Relaxed structures from a DFT study of interstitial H near the interface of Al2O3 on GaN(0001)

They can include metastable forms and reference structures, such as a clean host or a free molecule. Learned potentials proposed many of the starting structures, and made any amorphous part.

A periodic cell (Al52Ga75H5N75O79, charge -1), relaxed in r2SCAN:
286
Lattice="11.4785 0 0 -0.4415 11.47 0 -0.3313 -0.3754 23.6772" pbc="T T T"
N 7.86 5.494 0.039
N 0.794 10.086 0.032
N 8.741 2.454 0.105
N 2.525 4.003 0.084
N 10.952 4.786 0.113
N 6.963 8.55 0.148
N 6.539 0.171 0.224
N 0.337 1.686 0.183
N 4.749 6.261 0.164
N 1.685 7.061 0.246
N 3.905 9.362 0.185
N 10.045 7.83 0.292
N 9.152 10.884 0.282
Ga 5.159 1.482 0.672
Ga 2.159 2.192 0.7
Ga 7.355 3.734 0.671
Ga 2.545 10.624 0.741
Ga 8.3 0.73 0.846
Ga 10.475 3.009 0.76
Ga 4.311 4.467 0.752
Ga 1.222 5.242 0.796
Ga 9.577 6 0.8
Ga 6.554 6.747 0.771
Ga 3.482 7.57 0.814
Ga 0.343 8.356 0.829
Ga 5.67 9.827 0.821
Ga 10.966 11.336 0.79
Ga 8.684 9.079 0.884
N 5.188 1.445 2.658
N 2.114 2.206 2.667
N 10.504 2.974 2.71
N 7.396 3.729 2.668
N 4.308 4.493 2.712
N 1.229 5.267 2.736
N 9.613 6.015 2.748
N 6.529 6.789 2.727
N 3.438 7.564 2.749
N 2.544 10.625 2.703
N 10.956 11.378 2.73
N 8.289 0.695 2.77
N 0.357 8.333 2.762
N 8.724 9.091 2.803
N 5.651 9.858 2.755
Ga 3.434 0.942 3.338
Ga 5.641 3.218 3.333
Ga 6.509 0.187 3.366
Ga 0.356 1.701 3.354
Ga 8.729 2.487 3.366
Ga 2.549 3.981 3.362
Ga 10.945 4.75 3.383
Ga 7.839 5.5 3.356
Ga 4.762 6.276 3.361
Ga 1.675 7.046 3.392
Ga 10.061 7.804 3.386
Ga 6.956 8.57 3.403
Ga 3.873 9.358 3.367
Ga 0.798 10.116 3.397
Ga 9.181 10.887 3.391
N 6.52 0.185 5.311
N 3.429 0.949 5.291
N 0.353 1.701 5.306
N 8.744 2.474 5.318
N 5.644 3.23 5.29
N 2.54 3.992 5.318
N 10.95 4.75 5.331
N 7.845 5.518 5.302
N 4.757 6.295 5.312
N 1.666 7.047 5.336
N 10.065 7.808 5.33
N 6.967 8.589 5.339
N 3.874 9.357 5.313
N 0.791 10.113 5.336
N 9.187 10.886 5.332
Ga 4.315 4.505 5.933
Ga -0.085 -0.075 5.983
Ga 8.293 0.685 5.96
Ga 5.191 1.453 5.95
Ga 2.107 2.209 5.976
Ga 10.513 2.966 5.98
Ga 7.409 3.74 5.951
Ga 1.226 5.27 5.997
Ga 9.611 6.019 5.953
Ga 6.53 6.798 5.953
Ga 3.43 7.573 5.961
Ga 0.347 8.327 5.985
Ga 8.747 9.096 5.966
Ga 5.639 9.871 5.962
Ga 2.559 10.639 5.96
N -0.071 -0.078 7.925
N 8.299 0.674 7.905
N 5.186 1.46 7.891
N 2.102 2.215 7.932
N 10.524 2.955 7.934
N 7.416 3.74 7.894
N 4.312 4.521 7.875
N 9.603 6.005 7.888
N 6.538 6.817 7.893
N 3.418 7.586 7.907
N 0.343 8.332 7.928
N 8.765 9.097 7.903
N 5.642 9.884 7.904
N 2.567 10.65 7.891
N 1.216 5.279 7.965
Ga 8.743 2.455 8.54
Ga 5.638 3.244 8.507
Ga 4.763 6.314 8.5
Ga 6.989 8.618 8.525
Ga 3.871 9.376 8.548
Ga 6.52 0.207 8.557
Ga 3.432 0.949 8.585
Ga 0.357 1.675 8.637
Ga 2.566 3.995 8.559
Ga 10.904 4.752 8.582
Ga 7.841 5.529 8.555
Ga 1.661 7.085 8.604
Ga 10.055 7.777 8.556
Ga 0.82 10.117 8.578
Ga 9.205 10.881 8.573
N 5.634 3.27 10.429
N 4.765 6.341 10.419
N 6.5 0.251 10.502
N 3.426 0.977 10.537
N 8.745 2.456 10.476
N 2.589 4.009 10.52
N 7.792 5.52 10.509
N 10.019 7.679 10.467
N 7.009 8.661 10.451
N 3.88 9.388 10.487
N 0.904 10.108 10.485
N 9.228 10.892 10.507
N 0.36 1.648 10.622
N 10.876 4.736 10.552
N 1.654 7.086 10.591
Ga 1.207 5.261 11.025
Ga 10.486 2.922 11.14
Ga 7.394 3.717 11.055
Ga 4.375 4.573 11.072
Ga 6.51 6.874 11.074
Ga 3.464 7.61 11.107
Ga 8.824 9.094 11.104
Ga 5.664 9.915 11.059
Ga 8.303 0.662 11.165
Ga 5.17 1.537 11.169
Ga 2.124 2.237 11.221
Ga 2.579 10.658 11.195
Ga 9.518 5.998 11.254
Ga 0.252 8.341 11.261
Ga -0.466 11.24 11.291
H 10.721 9.382 11.943
H 8.322 0.637 12.7
O 4.846 1.938 12.944
O 7.332 3.382 12.885
O 4.769 4.771 12.916
O 1.084 5.054 12.855
O 6.569 7.336 12.854
O 3.869 7.487 12.906
O 5.372 9.958 12.878
O 8.932 8.996 12.969
O 1.844 2.494 13.077
O 10.396 3.007 13.083
O 9.02 6.1 13.116
O 2.603 10.886 13.092
O -0.212 10.98 13.171
O 0.229 7.86 13.32
Al 5.62 3.316 13.743
Al 8.128 7.635 13.692
Al 0.491 3.615 13.805
Al 5.297 8.345 13.813
Al 8.739 2.885 13.884
Al 4.014 6.042 13.937
Al 10.59 9.329 13.851
Al 4.21 10.857 13.913
Al 0.827 6.378 13.997
Al 1.634 -0.216 14.354
Al 2.817 2.477 14.58
O 8.668 1.316 14.754
O -0.323 5.21 14.837
O 2.425 6.165 14.797
Al 9.306 5.703 14.902
O 6.936 8.592 14.88
O 5.533 0.439 15.01
O 4.119 3.644 15.014
O 4.244 9.396 14.966
O 5.066 6.833 15.083
O 9.52 7.539 15.121
O 6.636 2.953 15.239
O 8.965 3.986 15.205
O 9.49 10.228 15.188
O 0.438 0.849 15.259
O 3.037 0.829 15.251
O 0.828 9.759 15.266
Al 10.172 0.493 15.378
O 1.334 3.21 15.405
Al 7.03 1.146 15.577
O 7.491 5.894 15.689
Al 7.995 9.61 15.91
Al 6.49 7.299 16.143
Al 7.449 4.187 16.315
Al 4.499 0.84 16.491
Al 2.408 6.471 16.538
O 7.281 11.068 16.539
Al -0.182 5.018 16.63
Al 0.602 1.988 16.681
Al 4.35 3.97 16.748
Al 4.054 9.139 16.652
O 10.298 1.403 16.886
O 0.745 6.414 16.94
O 2.566 8.199 16.877
Al 0.994 9.168 16.881
O 9.722 5.795 17.007
Al 9.61 7.583 16.99
O 7.971 8.278 17.108
O 6.152 1.406 17.201
O 3.823 2.371 17.294
O 5.92 4.502 17.405
O 5.312 8.042 17.361
O 10.79 8.861 17.413
O 3.961 10.742 17.448
O -0.061 3.529 17.549
O 3.241 5.213 17.451
O 8.485 3.795 17.804
Al 7.155 0.328 18.059
Al 9.538 2.436 18.057
O 1.504 1.423 18.172
O 1.564 9.873 18.491
Al 9.056 5.347 18.713
O 8.47 1.162 18.786
Al 3.276 2.315 18.971
O 9.701 7.226 19.029
Al 5.062 7.669 19.072
Al 10.264 9.268 19.093
Al 1.52 -0.02 19.229
Al 5.886 4.629 19.225
O 5.901 10.763 19.234
Al 4.082 10.646 19.346
O -0.637 10.999 19.297
Al 0.294 3.446 19.412
O 2.119 3.68 19.366
Al 2.921 5.316 19.385
O 3.742 8.807 19.438
O 8.681 10.101 19.359
O 10.542 2.175 19.537
O 10.689 4.941 19.508
O 4.643 6.007 19.455
O 1.672 6.64 19.48
O 3.397 0.6 19.609
Al 1.938 8.446 19.648
Al 9.851 0.47 19.681
O 4.792 3.266 19.69
O 7.53 5.205 19.722
Al -0.194 6.661 19.822
O 6.495 8.072 19.943
Al 7.111 9.663 19.855
O 0.115 8.505 20.08
O 1.569 -0.275 21.145
O 6.724 2.076 21.35
O 0.531 3.597 21.33
O 3.035 5.13 21.316
O 3.979 10.62 21.328
O 9.315 0.612 21.418
O 5.803 4.763 21.537
O 2.035 8.654 21.473
O 3.396 2.278 21.563
Al 5.231 2.93 21.559
O 8.954 3.849 21.586
O 10.799 6.324 21.573
O 7.234 9.748 21.629
Al 3.165 0.452 21.676
Al 7.6 5.125 21.657
O 8.023 6.914 21.733
O 4.827 7.639 21.75
O 10.023 9.256 21.748
Al 0.468 9.587 21.759
Al 8.345 2.122 21.892
Al 2.23 3.635 21.873
Al 10.603 4.519 21.899
Al 6.629 8.06 21.889
Al 4.474 5.892 21.977
Al 3.662 9.002 22.007
Al 9.63 7.522 22.143
Al 8.756 10.464 22.142
H -0.012 1.292 22.839
H 6.241 -0.232 22.88
H 1.348 6.712 22.903
N 5.258 2.863 23.649
N 3.092 0.507 23.651

A periodic cell (Al52Ga75H5N75O79, charge -1), relaxed in r2SCAN:
286
Lattice="11.4785 0 0 -0.4415 11.47 0 -0.3313 -0.3754 23.6772" pbc="T T T"
N 7.878 5.505 0.032
N 0.812 10.099 0.038
N 8.753 2.465 0.103
N 2.538 4.015 0.085
N 10.968 4.793 0.108
N 6.982 8.561 0.143
N 6.553 0.181 0.225
N 0.351 1.696 0.185
N 4.765 6.271 0.157
N 1.697 7.069 0.24
N 3.922 9.372 0.174
N 10.064 7.837 0.274
N 9.169 10.899 0.281
Ga 5.175 1.495 0.67
Ga 2.173 2.201 0.697
Ga 7.369 3.747 0.664
Ga 4.327 4.476 0.743
Ga 2.563 10.634 0.733
Ga 8.313 0.74 0.841
Ga 10.488 3.017 0.755
Ga 1.234 5.251 0.791
Ga 9.591 6.012 0.787
Ga 6.57 6.757 0.758
Ga 3.497 7.581 0.799
Ga 0.357 8.368 0.82
Ga 5.684 9.834 0.811
Ga 10.982 11.344 0.79
Ga 8.703 9.089 0.87
N 5.192 1.447 2.662
N 2.117 2.206 2.67
N 10.508 2.977 2.71
N 7.403 3.734 2.669
N 4.313 4.495 2.709
N 1.232 5.269 2.735
N 9.618 6.02 2.741
N 6.536 6.792 2.721
N 3.442 7.568 2.741
N 2.548 10.627 2.701
N 10.96 11.381 2.735
N 8.292 0.698 2.77
N 0.36 8.336 2.758
N 8.73 9.095 2.796
N 5.655 9.861 2.751
Ga 3.438 0.94 3.336
Ga 5.646 3.22 3.327
Ga 7.845 5.503 3.349
Ga 4.767 6.278 3.346
Ga 6.512 0.189 3.361
Ga 0.358 1.703 3.353
Ga 8.732 2.49 3.363
Ga 2.553 3.981 3.351
Ga 10.945 4.753 3.375
Ga 1.678 7.049 3.38
Ga 10.063 7.807 3.378
Ga 6.96 8.573 3.392
Ga 3.875 9.362 3.359
Ga 0.802 10.117 3.391
Ga 9.183 10.889 3.387
N 6.513 0.181 5.311
N 3.421 0.935 5.297
N 0.344 1.693 5.312
N 8.737 2.47 5.321
N 5.64 3.222 5.289
N 2.536 3.98 5.311
N 10.937 4.746 5.328
N 7.842 5.516 5.302
N 4.754 6.289 5.3
N 1.659 7.041 5.327
N 10.056 7.807 5.328
N 6.957 8.588 5.335
N 3.862 9.357 5.31
N 0.78 10.106 5.335
N 9.178 10.882 5.336
Ga 5.181 1.445 5.948
Ga 7.402 3.737 5.948
Ga 4.311 4.498 5.918
Ga 6.524 6.795 5.941
Ga 3.427 7.568 5.938
Ga 11.384 -0.086 5.983
Ga 8.281 0.681 5.958
Ga 2.101 2.197 5.971
Ga 10.505 2.962 5.975
Ga 1.219 5.257 5.974
Ga 9.605 6.02 5.954
Ga 0.339 8.32 5.974
Ga 8.735 9.091 5.961
Ga 5.626 9.87 5.955
Ga 2.541 10.628 5.969
N -0.092 -0.102 7.937
N 8.274 0.667 7.91
N 5.161 1.445 7.896
N 2.088 2.188 7.933
N 10.508 2.948 7.935
N 7.402 3.735 7.897
N 4.303 4.505 7.86
N 1.203 5.25 7.939
N 9.592 6.011 7.9
N 6.525 6.811 7.883
N 3.413 7.572 7.881
N 0.33 8.307 7.922
N 8.738 9.088 7.906
N 5.609 9.882 7.901
N 2.521 10.625 7.915
Ga 8.726 2.447 8.539
Ga 5.622 3.228 8.505
Ga 2.559 3.973 8.531
Ga 4.749 6.298 8.477
Ga 6.951 8.616 8.513
Ga 3.843 9.356 8.547
Ga 6.494 0.197 8.567
Ga 3.413 0.919 8.595
Ga 0.335 1.66 8.623
Ga 10.892 4.747 8.577
Ga 7.826 5.528 8.553
Ga 1.665 7.047 8.553
Ga 10.04 7.783 8.558
Ga 0.777 10.078 8.601
Ga 9.174 10.873 8.567
N 5.618 3.245 10.431
N 4.747 6.318 10.393
N 6.939 8.666 10.44
N 6.462 0.246 10.518
N 8.729 2.448 10.475
N 2.585 3.967 10.483
N 7.787 5.537 10.511
N 1.677 7.015 10.518
N 10.023 7.75 10.495
N 3.816 9.362 10.484
N 9.182 10.874 10.508
N 3.387 0.906 10.557
N 0.327 1.62 10.615
N 10.859 4.746 10.554
N 0.779 10.009 10.555
Ga 7.382 3.72 11.043
Ga 1.213 5.212 11.003
Ga 10.469 2.925 11.135
Ga 4.359 4.556 11.059
Ga 6.467 6.866 11.066
Ga 3.453 7.572 11.097
Ga 8.726 9.094 11.07
Ga 5.585 9.921 11.098
Ga 8.261 0.662 11.178
Ga 5.127 1.523 11.194
Ga 2.105 2.204 11.186
Ga 0.302 8.214 11.192
Ga 2.503 10.591 11.241
Ga 9.509 6.03 11.277
Ga -0.546 11.244 11.284
H 8.309 0.611 12.711
O 1.157 5.021 12.836
O 6.47 7.392 12.825
O 7.337 3.363 12.867
O 4.799 4.803 12.877
O 3.782 7.462 12.907
O 8.96 8.892 12.889
O 5.199 10.013 12.89
O 4.766 1.989 12.972
O 1.867 2.483 13.01
O 0.102 7.715 13.011
O -0.358 10.615 13.043
O 10.424 3.007 13.068
O 8.949 6.099 13.115
O 2.455 10.794 13.133
Al 5.636 3.357 13.737
Al 8.019 7.625 13.66
Al 0.552 3.579 13.78
Al 5.171 8.401 13.826
Al 8.763 2.907 13.87
Al 0.828 6.385 13.913
Al 3.978 6.011 13.956
Al 10.448 9.059 14.018
Al 4.069 10.989 14.036
Al 1.004 10.861 14.308
Al 2.941 2.419 14.445
O 8.716 1.346 14.746
O -0.29 5.233 14.807
O 2.37 6.219 14.81
Al 9.319 5.745 14.897
O 6.899 8.621 14.857
O 5.707 0.387 15.013
O 4.113 3.755 14.963
O 0.497 9.265 15.025
O 4.156 9.441 14.997
O 0.464 0.67 15.142
O 3.352 0.848 15.128
O 5.029 6.861 15.066
O 9.604 7.599 15.063
O 6.648 2.984 15.222
O 8.982 4.019 15.173
O 9.382 10.206 15.159
Al 10.17 0.437 15.348
O 1.39 3.076 15.336
Al 7.111 1.177 15.599
O 7.487 5.939 15.594
Al 7.924 9.629 15.937
Al 6.459 7.313 16.117
Al 7.47 4.225 16.283
H 1.732 10.746 16.28
Al 4.62 0.877 16.487
Al 0.678 1.9 16.601
Al -0.207 5.008 16.609
Al 2.349 6.516 16.564
O 7.337 11.111 16.606
Al 4.357 4.029 16.71
Al 4.001 9.193 16.693
O 10.387 1.355 16.834
Al 1.032 9.377 16.774
O 9.696 5.829 16.91
O 2.518 8.237 16.897
Al 9.668 7.635 17.008
O 0.724 6.344 17.06
O 7.982 8.255 17.066
O 6.232 1.482 17.21
O 3.886 2.413 17.253
O 5.303 8.076 17.343
O 5.945 4.562 17.364
O 3.264 5.266 17.431
O 10.828 8.957 17.405
O -0.067 3.485 17.473
O 4.065 10.798 17.491
O 8.534 3.803 17.753
Al 9.65 2.464 17.986
Al 7.196 0.393 18.103
O 1.579 1.428 18.123
O 1.618 9.889 18.6
Al 9.077 5.364 18.663
O 8.548 1.22 18.764
Al 3.296 2.333 18.91
O 9.729 7.212 18.947
Al 5.095 7.694 19.059
Al 10.343 9.356 19.076
Al 1.586 0.007 19.233
Al 5.91 4.649 19.19
O 2.15 3.702 19.32
O 5.954 10.828 19.285
O -0.584 11.064 19.311
Al 0.337 3.478 19.368
O 10.725 4.953 19.422
Al 2.953 5.34 19.367
O 4.68 6.028 19.445
O 8.735 10.13 19.369
Al 4.118 10.678 19.366
O 10.612 2.201 19.508
O 1.715 6.659 19.501
O 3.792 8.827 19.465
O 3.433 0.65 19.629
Al 1.961 8.463 19.646
Al 9.9 0.525 19.684
O 4.817 3.29 19.666
O 7.559 5.209 19.692
Al -0.164 6.67 19.76
O 6.53 8.104 19.927
Al 7.156 9.695 19.855
O 0.111 8.502 20.08
O 1.593 -0.236 21.174
O 6.741 2.092 21.344
O 0.564 3.638 21.305
O 3.07 5.137 21.305
O 4.001 10.647 21.34
O 9.345 0.643 21.417
Al 5.248 2.953 21.533
O 5.833 4.778 21.533
O 10.798 6.318 21.524
O 2.049 8.672 21.477
O 3.43 2.311 21.584
O 8.98 3.86 21.574
Al 7.626 5.139 21.63
O 7.271 9.762 21.632
Al 3.19 0.484 21.678
O 8.046 6.927 21.717
O 4.858 7.653 21.748
O 10.056 9.28 21.763
Al 0.494 9.613 21.757
Al 8.36 2.14 21.887
Al 2.255 3.656 21.873
Al 10.628 4.528 21.893
Al 6.656 8.077 21.875
Al 4.503 5.906 21.964
Al 3.683 9.016 21.986
Al 9.662 7.535 22.118
Al 8.789 10.487 22.136
H 0.005 1.295 22.841
H 6.252 -0.22 22.88
H 1.36 6.721 22.896
N 3.111 0.523 23.659
N 5.278 2.875 23.654

A periodic cell (Al52Ga75H5N75O79, net moment 1 μB), relaxed in r2SCAN:
286
Lattice="11.4785 0 0 -0.4415 11.47 0 -0.3313 -0.3754 23.6772" pbc="T T T"
N 7.861 5.504 0.035
N 0.796 10.095 0.045
N 8.738 2.464 0.109
N 2.522 4.01 0.067
N 10.951 4.791 0.139
N 6.539 0.178 0.234
N 0.333 1.694 0.192
N 4.751 6.269 0.179
N 6.965 8.563 0.157
N 3.911 9.37 0.205
N 1.684 7.066 0.256
N 10.046 7.841 0.3
N 9.157 10.901 0.287
Ga 5.158 1.49 0.677
Ga 2.155 2.201 0.705
Ga 7.351 3.745 0.68
Ga 10.471 3.011 0.782
Ga 4.308 4.468 0.752
Ga 1.227 5.246 0.809
Ga 9.571 6.012 0.816
Ga 6.557 6.757 0.784
Ga 3.48 7.577 0.831
Ga 0.344 8.362 0.845
Ga 5.673 9.836 0.843
Ga 2.546 10.633 0.757
Ga 10.967 11.345 0.81
Ga 8.297 0.739 0.858
Ga 8.685 9.095 0.896
N 5.177 1.447 2.663
N 2.103 2.205 2.673
N 10.492 2.975 2.727
N 7.386 3.733 2.674
N 4.298 4.491 2.712
N 1.22 5.266 2.747
N 6.524 6.791 2.739
N 2.533 10.625 2.716
N 10.946 11.378 2.748
N 8.279 0.697 2.781
N 9.602 6.02 2.76
N 3.429 7.565 2.762
N 0.346 8.333 2.775
N 8.715 9.096 2.815
N 5.643 9.859 2.773
Ga 3.424 0.941 3.348
Ga 5.631 3.218 3.338
Ga 6.499 0.191 3.376
Ga 0.345 1.701 3.366
Ga 8.715 2.488 3.379
Ga 2.541 3.978 3.366
Ga 10.933 4.752 3.393
Ga 7.83 5.5 3.371
Ga 4.754 6.273 3.364
Ga 1.664 7.045 3.401
Ga 10.049 7.807 3.401
Ga 6.949 8.571 3.417
Ga 3.862 9.36 3.381
Ga 0.787 10.115 3.41
Ga 9.169 10.889 3.408
N 6.502 0.181 5.324
N 3.41 0.933 5.308
N 0.331 1.691 5.323
N 8.721 2.468 5.335
N 5.629 3.221 5.3
N 2.526 3.98 5.325
N 10.926 4.747 5.346
N 7.832 5.512 5.323
N 4.743 6.285 5.317
N 1.647 7.039 5.347
N 3.852 9.353 5.331
N 10.045 7.805 5.351
N 6.949 8.585 5.359
N 0.768 10.102 5.353
N 9.165 10.879 5.356
Ga 4.3 4.494 5.933
Ga 11.372 -0.087 5.993
Ga 8.269 0.68 5.974
Ga 5.171 1.446 5.955
Ga 2.088 2.197 5.976
Ga 10.49 2.96 5.982
Ga 7.388 3.734 5.965
Ga 1.208 5.256 5.99
Ga 9.594 6.02 5.973
Ga 6.512 6.791 5.957
Ga 3.415 7.563 5.955
Ga 0.328 8.317 5.993
Ga 8.727 9.089 5.985
Ga 5.617 9.871 5.967
Ga 2.529 10.626 5.978
N 8.264 0.664 7.932
N 5.155 1.446 7.906
N 2.074 2.19 7.943
N 10.49 2.946 7.946
N 7.387 3.733 7.921
N 4.293 4.502 7.882
N 9.583 6.014 7.928
N 6.514 6.807 7.904
N 3.4 7.567 7.907
N 8.736 9.085 7.941
N 5.605 9.884 7.918
N 2.509 10.62 7.931
N -0.103 -0.105 7.951
N 1.193 5.253 7.965
N 0.323 8.306 7.951
Ga 5.609 3.224 8.521
Ga 2.547 3.972 8.537
Ga 4.739 6.294 8.489
Ga 6.942 8.611 8.515
Ga 3.84 9.354 8.541
Ga 6.484 0.201 8.577
Ga 3.405 0.921 8.577
Ga 0.319 1.66 8.617
Ga 8.713 2.445 8.552
Ga 10.882 4.74 8.582
Ga 7.817 5.523 8.563
Ga 1.653 7.046 8.578
Ga 10.042 7.78 8.585
Ga 0.763 10.079 8.608
Ga 9.167 10.877 8.582
N 4.74 6.315 10.416
N 6.446 0.256 10.541
N 3.38 0.908 10.542
N 8.714 2.442 10.498
N 5.601 3.24 10.464
N 2.575 3.963 10.505
N 7.78 5.529 10.536
N 6.934 8.657 10.453
N 3.825 9.361 10.486
N 9.183 10.877 10.54
N 0.304 1.613 10.62
N 10.847 4.733 10.568
N 1.667 7.015 10.58
N 10.04 7.747 10.553
N 0.768 10.013 10.586
Ga 1.196 5.197 11.003
Ga 8.718 9.094 11.044
Ga 2.083 2.19 11.141
Ga 10.452 2.917 11.144
Ga 7.37 3.711 11.054
Ga 4.345 4.555 11.068
Ga 6.465 6.86 11.064
Ga 3.456 7.579 11.096
Ga 5.591 9.925 11.08
Ga 8.249 0.663 11.197
Ga 5.093 1.525 11.202
Ga 0.315 8.229 11.241
Ga 2.512 10.594 11.188
Ga 9.505 6.009 11.273
Ga -0.542 11.255 11.297
H 8.284 0.599 12.733
O 6.486 7.362 12.845
O 7.306 3.345 12.887
O 4.791 4.808 12.907
O 1.1 4.98 12.851
O 3.821 7.521 12.916
O 8.934 8.941 12.893
O 5.274 10.017 12.901
O 4.65 2.021 13.024
O 1.828 2.345 12.991
O 10.416 2.978 13.105
O -0.268 10.645 13.15
O 2.52 10.797 13.08
O 8.999 6.136 13.15
O 0.196 7.869 13.213
Al 8.035 7.625 13.653
Al 5.626 3.363 13.761
Al 0.573 3.495 13.761
Al 5.23 8.41 13.813
Al 8.746 2.915 13.893
Al 4.027 6.064 13.921
Al 0.823 6.348 13.922
Al 10.377 9.152 13.948
Al 4.114 10.941 13.982
Al 3.024 2.368 14.343
Al 1.151 11.21 14.264
O 8.686 1.345 14.766
O 2.413 6.209 14.758
H 1.798 9.073 14.842
O -0.275 5.297 14.889
Al 9.358 5.762 14.921
O 6.92 8.635 14.854
O 5.593 0.466 15.012
O 4.151 3.661 14.994
O 4.175 9.439 14.993
O 3.149 0.718 15.128
O 5.035 6.874 15.106
O 9.622 7.674 15.086
O 6.66 2.99 15.241
O 8.963 4.054 15.174
O 9.463 10.252 15.199
O 0.473 0.692 15.266
O 1.463 3.072 15.275
O 1.106 9.582 15.305
Al 10.179 0.521 15.398
Al 7.061 1.193 15.596
O 7.524 5.98 15.652
Al 7.957 9.652 15.911
Al 6.485 7.339 16.14
Al 7.459 4.251 16.285
Al 4.549 0.855 16.506
Al 2.5 6.499 16.494
Al 0.713 2.045 16.624
O 7.298 11.111 16.558
Al 4.346 3.964 16.73
Al -0.109 5.218 16.681
Al 4.126 9.197 16.701
O 10.378 1.596 16.785
O 0.774 6.749 16.85
O 2.721 8.178 16.913
O 9.745 5.894 16.963
Al 9.604 7.673 17.019
Al 1.023 8.842 17.019
O 7.964 8.312 17.076
O 6.189 1.452 17.214
O 3.838 2.361 17.274
O 5.923 4.542 17.371
O 3.196 5.191 17.416
O 5.377 8.099 17.381
O 10.767 8.967 17.401
O 0.194 3.69 17.474
O 4.017 10.783 17.484
O 8.525 3.867 17.76
Al 9.529 2.476 18.018
Al 7.169 0.36 18.082
O 1.552 1.405 18.117
O 1.575 9.795 18.493
O 8.525 1.189 18.738
Al 9.061 5.403 18.696
Al 3.303 2.314 18.967
O 9.709 7.289 18.999
Al 5.091 7.694 19.088
Al 10.286 9.326 19.119
Al 1.567 -0.037 19.184
Al 5.897 4.652 19.21
O 5.936 10.804 19.268
O -0.606 11.046 19.281
O 10.586 2.248 19.445
Al 0.334 3.526 19.36
O 2.162 3.679 19.386
O 10.723 5.017 19.389
Al 2.941 5.325 19.396
O 4.649 6.026 19.397
O 8.702 10.148 19.355
Al 4.124 10.667 19.4
O 1.675 6.649 19.457
O 3.774 8.83 19.461
O 3.408 0.595 19.598
Al 9.899 0.533 19.679
O 4.814 3.278 19.663
O 7.544 5.235 19.699
Al 1.976 8.444 19.71
Al -0.199 6.697 19.844
Al 7.143 9.692 19.878
O 6.523 8.102 19.95
O 0.128 8.517 20.095
O 1.593 -0.29 21.128
O 6.743 2.1 21.324
O 0.528 3.666 21.292
O 3.056 5.154 21.306
O 3.991 10.634 21.345
O 9.348 0.655 21.403
O 3.405 2.288 21.543
O 5.81 4.785 21.512
O 2.052 8.647 21.507
Al 5.243 2.943 21.556
O 8.97 3.87 21.572
O 10.77 6.322 21.559
O 7.258 9.773 21.643
Al 3.164 0.463 21.694
Al 7.607 5.145 21.662
O 8.028 6.932 21.73
O 4.84 7.648 21.745
O 10.033 9.278 21.741
Al 0.482 9.602 21.788
Al 8.35 2.147 21.905
Al 2.234 3.652 21.853
Al 6.642 8.082 21.906
Al 10.606 4.526 21.952
Al 4.486 5.904 22.006
Al 3.681 9.013 22.037
Al 8.778 10.501 22.149
Al 9.629 7.542 22.158
H -0.024 1.296 22.848
H 6.243 -0.231 22.89
H 1.354 6.72 22.913
N 5.26 2.871 23.637
N 3.089 0.515 23.654
